Relaxed structures: SrCaAuN

In SrCaAuN, every Au atom was replaced by Cu, As, Ag or In. Each began in the structure of SrCaAuN, and the atoms and the lattice relaxed within its symmetry.

SrCaAuN (Cmcm), relaxed in PBEsol:
{"group": "Cmcm", "cell": {"a": 3.66, "b": 18.746, "c": 4.894}, "sites": [["Au", "4c", 0, 0.4597, 0.75], ["Ca", "4c", 0, 0.2814, 0.75], ["N", "4c", 0, 0.3022, 0.25], ["Sr", "4c", 0, 0.1036, 0.75]]}

SrCaCuN (Cmcm), relaxed in PBEsol:
{"group": "Cmcm", "cell": {"a": 3.698, "b": 18.991, "c": 4.703}, "sites": [["Ca", "4c", 0, 0.2794, 0.75], ["Cu", "4c", 0, 0.4744, 0.75], ["N", "4c", 0, 0.3046, 0.25], ["Sr", "4c", 0, 0.1026, 0.75]]}

SrCaAsN (Cmcm), unstable to distortion according to a learned potential, relaxed in PBEsol:
{"group": "Cmcm", "cell": {"a": 3.843, "b": 18.804, "c": 4.674}, "sites": [["As", "4c", 0, 0.4673, 0.75], ["Ca", "4c", 0, 0.2807, 0.75], ["N", "4c", 0, 0.3032, 0.25], ["Sr", "4c", 0, 0.1047, 0.75]]}

SrCaAgN (Cmcm), relaxed in PBEsol:
{"group": "Cmcm", "cell": {"a": 3.676, "b": 19.209, "c": 4.895}, "sites": [["Ag", "4c", 0, 0.4638, 0.75], ["Ca", "4c", 0, 0.2801, 0.75], ["N", "4c", 0, 0.3018, 0.25], ["Sr", "4c", 0, 0.1073, 0.75]]}

SrCaInN (Cmcm), relaxed in PBEsol:
{"group": "Cmcm", "cell": {"a": 3.6, "b": 21.169, "c": 4.945}, "sites": [["Ca", "4c", 0, 0.2779, 0.75], ["In", "4c", 0, 0.4642, 0.75], ["N", "4c", 0, 0.2969, 0.25], ["Sr", "4c", 0, 0.1208, 0.75]]}

SrCaAsN (Cmcm), held on the lattice of SrCaAuN, relaxed in r2SCAN:
{"group": "Cmcm", "cell": {"a": 3.706, "b": 18.944, "c": 4.939}, "sites": [["As", "4c", 0, 0.4704, 0.75], ["Ca", "4c", 0, 0.2818, 0.75], ["N", "4c", 0, 0.3, 0.25], ["Sr", "4c", 0, 0.107, 0.75]]}

SrCaAsN (Cmcm), held on the lattice of SrCaAuN, relaxed in PBEsol:
{"group": "Cmcm", "cell": {"a": 3.669, "b": 18.702, "c": 4.895}, "sites": [["As", "4c", 0, 0.4699, 0.75], ["Ca", "4c", 0, 0.2829, 0.75], ["N", "4c", 0, 0.3, 0.25], ["Sr", "4c", 0, 0.1071, 0.75]]}
